Relaxed structures from a DFT study of Ga2O3 (C2/m); β-gallia-type structure, axes b < c < a, β = 104°, in tension along [101]

They can include metastable forms, forms that only their symmetry keeps from distorting, and reference structures, such as a clean host or a free molecule. Many lattices were held, and may come from another functional.

The crystal (Ga2O3), relaxed in r2SCAN with its tensile strain held at 1% and its other strains free:
{"group": "C2/m", "cell": {"a": 12.368, "b": 3.036, "c": 5.797, "beta": 103.35}, "sites": [["Ga", "4i", 0.0896, 0, 0.2946], ["Ga", "4i", 0.1588, 0.5, 0.8149], ["O", "4i", 0.003, 0.5, 0.2433], ["O", "4i", 0.1639, 0, 0.6082], ["O", "4i", 0.1736, 0, 0.0642]]}

The crystal (Ga2O3), relaxed in r2SCAN with its tensile strain held at 2.5% and its other strains free:
{"group": "C2/m", "cell": {"a": 12.512, "b": 3.025, "c": 5.764, "beta": 102.7}, "sites": [["Ga", "4i", 0.0879, 0, 0.2937], ["Ga", "4i", 0.1593, 0.5, 0.8151], ["O", "4i", 0.0018, 0.5, 0.2423], ["O", "4i", 0.1629, 0, 0.6064], ["O", "4i", 0.1741, 0, 0.0654]]}

The crystal (Ga2O3), relaxed in r2SCAN with its tensile strain held at 5% and its other strains free:
{"group": "C2/m", "cell": {"a": 12.755, "b": 3.005, "c": 5.715, "beta": 101.67}, "sites": [["Ga", "4i", 0.0858, 0, 0.2929], ["Ga", "4i", 0.1593, 0.5, 0.8159], ["O", "4i", 0.0006, 0.5, 0.2418], ["O", "4i", 0.1615, 0, 0.6041], ["O", "4i", 0.1745, 0, 0.0667]]}

The crystal (Ga2O3), relaxed in r2SCAN with its tensile strain held at 7.5% and its other strains free:
{"group": "C2/m", "cell": {"a": 13.005, "b": 2.987, "c": 5.673, "beta": 100.72}, "sites": [["Ga", "4i", 0.0844, 0, 0.7925], ["Ga", "4i", 0.1587, 0.5, 0.3167], ["O", "4i", 0.0001, 0.5, 0.742], ["O", "4i", 0.1604, 0, 0.1021], ["O", "4i", 0.1743, 0, 0.5669]]}

The crystal (Ga2O3), relaxed in r2SCAN with its tensile strain held at 10% and its other strains free:
{"group": "C2/m", "cell": {"a": 13.265, "b": 2.969, "c": 5.642, "beta": 99.91}, "sites": [["Ga", "4i", 0.0835, 0, 0.7923], ["Ga", "4i", 0.1567, 0.5, 0.3172], ["O", "4i", 0.0003, 0.5, 0.7428], ["O", "4i", 0.1592, 0, 0.1006], ["O", "4i", 0.1731, 0, 0.5655]]}

The crystal (Ga2O3), relaxed in r2SCAN with its tensile strain held at 12.5% and its other strains free:
{"group": "C2/m", "cell": {"a": 13.556, "b": 2.955, "c": 5.633, "beta": 99.45}, "sites": [["Ga", "4i", 0.0837, 0, 0.2918], ["Ga", "4i", 0.1504, 0.5, 0.8169], ["O", "4i", 0.0015, 0.5, 0.2444], ["O", "4i", 0.1571, 0, 0.5996], ["O", "4i", 0.169, 0, 0.0598]]}

The crystal (Ga2O3), relaxed in r2SCAN with its tensile strain held at 8.75% and its other strains free:
{"group": "C2/m", "cell": {"a": 13.13, "b": 2.978, "c": 5.655, "beta": 100.26}, "sites": [["Ga", "4i", 0.0838, 0, 0.7924], ["Ga", "4i", 0.1583, 0.5, 0.317], ["O", "4i", 0.0001, 0.5, 0.2578], ["O", "4i", 0.1599, 0, 0.1012], ["O", "4i", 0.174, 0, 0.5668]]}

The crystal (Ga2O3), relaxed in r2SCAN with its tensile strain held at 11.69% and its other strains free:
{"group": "C2/m", "cell": {"a": 13.457, "b": 2.959, "c": 5.631, "beta": 99.54}, "sites": [["Ga", "4i", 0.0834, 0, 0.7921], ["Ga", "4i", 0.1531, 0.5, 0.3173], ["O", "4i", 0.0009, 0.5, 0.7438], ["O", "4i", 0.158, 0, 0.0999], ["O", "4i", 0.1708, 0, 0.5624]]}

The crystal (Ga2O3), relaxed in r2SCAN with its tensile strain held at 10.89% and its other strains free:
{"group": "C2/m", "cell": {"a": 13.36, "b": 2.964, "c": 5.631, "beta": 99.65}, "sites": [["Ga", "4i", 0.0832, 0, 0.292], ["Ga", "4i", 0.1557, 0.5, 0.8172], ["O", "4i", 0.0003, 0.5, 0.2431], ["O", "4i", 0.1586, 0, 0.5999], ["O", "4i", 0.1724, 0, 0.0647]]}

The crystal (Ga2O3), relaxed in PBEsol with its tensile strain held at 1% and its other strains free:
{"group": "C2/m", "cell": {"a": 12.386, "b": 3.043, "c": 5.794, "beta": 103.26}, "sites": [["Ga", "4i", 0.0893, 0, 0.7947], ["Ga", "4i", 0.159, 0.5, 0.3146], ["O", "4i", 0.0028, 0.5, 0.7432], ["O", "4i", 0.1647, 0, 0.1082], ["O", "4i", 0.1736, 0, 0.5637]]}

The crystal (Ga2O3), relaxed in PBEsol with its tensile strain held at 2.5% and its other strains free:
{"group": "C2/m", "cell": {"a": 12.53, "b": 3.031, "c": 5.763, "beta": 102.61}, "sites": [["Ga", "4i", 0.0877, 0, 0.7941], ["Ga", "4i", 0.1593, 0.5, 0.3151], ["O", "4i", 0.0018, 0.5, 0.7424], ["O", "4i", 0.1637, 0, 0.1066], ["O", "4i", 0.1741, 0, 0.565]]}

The crystal (Ga2O3), relaxed in PBEsol with its tensile strain held at 5% and its other strains free:
{"group": "C2/m", "cell": {"a": 12.772, "b": 3.012, "c": 5.714, "beta": 101.57}, "sites": [["Ga", "4i", 0.0856, 0, 0.7933], ["Ga", "4i", 0.1593, 0.5, 0.3159], ["O", "4i", 0.0005, 0.5, 0.7417], ["O", "4i", 0.1622, 0, 0.1042], ["O", "4i", 0.1746, 0, 0.5666]]}

The crystal (Ga2O3), relaxed in PBEsol with its tensile strain held at 7.5% and its other strains free:
{"group": "C2/m", "cell": {"a": 13.018, "b": 2.993, "c": 5.669, "beta": 100.57}, "sites": [["Ga", "4i", 0.0838, 0, 0.7927], ["Ga", "4i", 0.1591, 0.5, 0.3165], ["O", "4i", 0.0003, 0.5, 0.2583], ["O", "4i", 0.1609, 0, 0.1019], ["O", "4i", 0.1746, 0, 0.5673]]}

The crystal (Ga2O3), relaxed in PBEsol with its tensile strain held at 10% and its other strains free:
{"group": "C2/m", "cell": {"a": 13.272, "b": 2.977, "c": 5.635, "beta": 99.69}, "sites": [["Ga", "4i", 0.0828, 0, 0.7928], ["Ga", "4i", 0.1576, 0.5, 0.3174], ["O", "4i", 0.0003, 0.5, 0.2575], ["O", "4i", 0.1597, 0, 0.1004], ["O", "4i", 0.1738, 0, 0.5666]]}

The crystal (Ga2O3), relaxed in PBEsol with its tensile strain held at 12.5% and its other strains free:
{"group": "C2/m", "cell": {"a": 13.564, "b": 2.961, "c": 5.623, "beta": 99.23}, "sites": [["Ga", "4i", 0.083, 0, 0.7923], ["Ga", "4i", 0.1516, 0.5, 0.3174], ["O", "4i", 0.0009, 0.5, 0.7441], ["O", "4i", 0.1578, 0, 0.0994], ["O", "4i", 0.1702, 0, 0.5615]]}

The crystal (Ga2O3), relaxed in PBEsol with its tensile strain held at 15% and its other strains free:
{"group": "C2/m", "cell": {"a": 13.909, "b": 2.953, "c": 5.649, "beta": 99.39}, "sites": [["Ga", "4i", 0.0842, 0, 0.7907], ["Ga", "4i", 0.1412, 0.5, 0.3141], ["O", "4i", 0.0036, 0.5, 0.747], ["O", "4i", 0.1546, 0, 0.0989], ["O", "4i", 0.1628, 0, 0.5512]]}

The crystal (Ga2O3), relaxed in PBEsol with its tensile strain held at 13.75% and its other strains free:
{"group": "C2/m", "cell": {"a": 13.736, "b": 2.956, "c": 5.634, "beta": 99.3}, "sites": [["Ga", "4i", 0.0836, 0, 0.2915], ["Ga", "4i", 0.1462, 0.5, 0.8159], ["O", "4i", 0.0022, 0.5, 0.2456], ["O", "4i", 0.1562, 0, 0.5992], ["O", "4i", 0.1665, 0, 0.0564]]}

The crystal (Ga2O3), relaxed in PBEsol with its tensile strain held at 13.13% and its other strains free:
{"group": "C2/m", "cell": {"a": 13.651, "b": 2.958, "c": 5.628, "beta": 99.26}, "sites": [["Ga", "4i", 0.0834, 0, 0.7919], ["Ga", "4i", 0.1489, 0.5, 0.3169], ["O", "4i", 0.0015, 0.5, 0.7448], ["O", "4i", 0.1571, 0, 0.0994], ["O", "4i", 0.1685, 0, 0.5591]]}

The crystal (Ga2O3), relaxed in PBEsol with its tensile strain held at 12.81% and its other strains free:
{"group": "C2/m", "cell": {"a": 13.604, "b": 2.959, "c": 5.624, "beta": 99.22}, "sites": [["Ga", "4i", 0.0832, 0, 0.2921], ["Ga", "4i", 0.1505, 0.5, 0.8173], ["O", "4i", 0.0012, 0.5, 0.2444], ["O", "4i", 0.1575, 0, 0.5994], ["O", "4i", 0.1696, 0, 0.0606]]}

The crystal (Ga2O3), relaxed in PBEsol with its tensile strain held at 11.26% and its other strains free:
{"group": "C2/m", "cell": {"a": 13.412, "b": 2.968, "c": 5.623, "beta": 99.36}, "sites": [["Ga", "4i", 0.0827, 0, 0.7925], ["Ga", "4i", 0.1556, 0.5, 0.3176], ["O", "4i", 0, 0.5, 0.7431], ["O", "4i", 0.1589, 0, 0.0997], ["O", "4i", 0.1726, 0, 0.565]]}

The crystal (Ga2O3), relaxed in PBEsol with its tensile strain held at 12.19% and its other strains free:
{"group": "C2/m", "cell": {"a": 13.522, "b": 2.963, "c": 5.62, "beta": 99.22}, "sites": [["Ga", "4i", 0.0828, 0, 0.7923], ["Ga", "4i", 0.1531, 0.5, 0.3175], ["O", "4i", 0.0005, 0.5, 0.7438], ["O", "4i", 0.1582, 0, 0.0993], ["O", "4i", 0.1711, 0, 0.5628]]}

The crystal (Ga2O3), relaxed in PBEsol with its tensile strain held at 11.88% and its other strains free:
{"group": "C2/m", "cell": {"a": 13.485, "b": 2.965, "c": 5.621, "beta": 99.26}, "sites": [["Ga", "4i", 0.0827, 0, 0.7924], ["Ga", "4i", 0.154, 0.5, 0.3176], ["O", "4i", 0.0004, 0.5, 0.7436], ["O", "4i", 0.1584, 0, 0.0995], ["O", "4i", 0.1717, 0, 0.5636]]}

The crystal (Ga2O3), relaxed in RPBE with its tensile strain held at 1% and its other strains free:
{"group": "C2/m", "cell": {"a": 12.706, "b": 3.102, "c": 5.911, "beta": 103.26}, "sites": [["Ga", "4i", 0.0887, 0, 0.7944], ["Ga", "4i", 0.1583, 0.5, 0.3148], ["O", "4i", 0.0037, 0.5, 0.7426], ["O", "4i", 0.162, 0, 0.1085], ["O", "4i", 0.1742, 0, 0.5661]]}

The crystal (Ga2O3), relaxed in RPBE with its tensile strain held at 2.5% and its other strains free:
{"group": "C2/m", "cell": {"a": 12.859, "b": 3.088, "c": 5.882, "beta": 102.66}, "sites": [["Ga", "4i", 0.0875, 0, 0.294], ["Ga", "4i", 0.1583, 0.5, 0.8156], ["O", "4i", 0.003, 0.5, 0.2423], ["O", "4i", 0.1612, 0, 0.6074], ["O", "4i", 0.1744, 0, 0.0667]]}

The crystal (Ga2O3), relaxed in RPBE with its tensile strain held at 5% and its other strains free:
{"group": "C2/m", "cell": {"a": 13.119, "b": 3.067, "c": 5.839, "beta": 101.74}, "sites": [["Ga", "4i", 0.0861, 0, 0.2938], ["Ga", "4i", 0.1576, 0.5, 0.8169], ["O", "4i", 0.0026, 0.5, 0.2425], ["O", "4i", 0.1601, 0, 0.606], ["O", "4i", 0.1742, 0, 0.0671]]}

The crystal (Ga2O3), relaxed in RPBE with its tensile strain held at 7.5% and its other strains free:
{"group": "C2/m", "cell": {"a": 13.394, "b": 3.048, "c": 5.804, "beta": 100.99}, "sites": [["Ga", "4i", 0.0852, 0, 0.2937], ["Ga", "4i", 0.1555, 0.5, 0.8183], ["O", "4i", 0.0028, 0.5, 0.2434], ["O", "4i", 0.1589, 0, 0.6053], ["O", "4i", 0.173, 0, 0.066]]}

The crystal (Ga2O3), relaxed in RPBE with its tensile strain held at 10% and its other strains free:
{"group": "C2/m", "cell": {"a": 13.724, "b": 3.031, "c": 5.796, "beta": 100.81}, "sites": [["Ga", "4i", 0.0859, 0, 0.2933], ["Ga", "4i", 0.1475, 0.5, 0.8184], ["O", "4i", 0.0045, 0.5, 0.2456], ["O", "4i", 0.1569, 0, 0.6053], ["O", "4i", 0.168, 0, 0.0595]]}

The crystal (Ga2O3), relaxed in RPBE with its tensile strain held at 6.25% and its other strains free:
{"group": "C2/m", "cell": {"a": 13.256, "b": 3.058, "c": 5.821, "beta": 101.35}, "sites": [["Ga", "4i", 0.0856, 0, 0.2937], ["Ga", "4i", 0.1566, 0.5, 0.8176], ["O", "4i", 0.0026, 0.5, 0.2429], ["O", "4i", 0.1595, 0, 0.6056], ["O", "4i", 0.1737, 0, 0.0666]]}

The crystal (Ga2O3), relaxed in RPBE with its tensile strain held at 8.75% and its other strains free:
{"group": "C2/m", "cell": {"a": 13.548, "b": 3.039, "c": 5.794, "beta": 100.78}, "sites": [["Ga", "4i", 0.0853, 0, 0.2934], ["Ga", "4i", 0.1526, 0.5, 0.8187], ["O", "4i", 0.0033, 0.5, 0.2442], ["O", "4i", 0.1581, 0, 0.605], ["O", "4i", 0.1713, 0, 0.0637]]}

The crystal (Ga2O3), relaxed in RPBE with its tensile strain held at 9.38% and its other strains free:
{"group": "C2/m", "cell": {"a": 13.63, "b": 3.034, "c": 5.791, "beta": 100.72}, "sites": [["Ga", "4i", 0.0854, 0, 0.2933], ["Ga", "4i", 0.1506, 0.5, 0.8186], ["O", "4i", 0.0037, 0.5, 0.2448], ["O", "4i", 0.1576, 0, 0.6049], ["O", "4i", 0.17, 0, 0.062]]}

The crystal (Ga2O3), relaxed in RPBE with its tensile strain held at 9.06% and its other strains free:
{"group": "C2/m", "cell": {"a": 13.587, "b": 3.036, "c": 5.792, "beta": 100.74}, "sites": [["Ga", "4i", 0.0853, 0, 0.7934], ["Ga", "4i", 0.1518, 0.5, 0.3187], ["O", "4i", 0.0034, 0.5, 0.7444], ["O", "4i", 0.1579, 0, 0.1049], ["O", "4i", 0.1708, 0, 0.563]]}

The crystal (Ga2O3), relaxed in RPBE with its tensile strain held at 8.34% and its other strains free:
{"group": "C2/m", "cell": {"a": 13.497, "b": 3.042, "c": 5.796, "beta": 100.84}, "sites": [["Ga", "4i", 0.0852, 0, 0.2934], ["Ga", "4i", 0.1537, 0.5, 0.8185], ["O", "4i", 0.0031, 0.5, 0.2438], ["O", "4i", 0.1584, 0, 0.605], ["O", "4i", 0.172, 0, 0.0646]]}
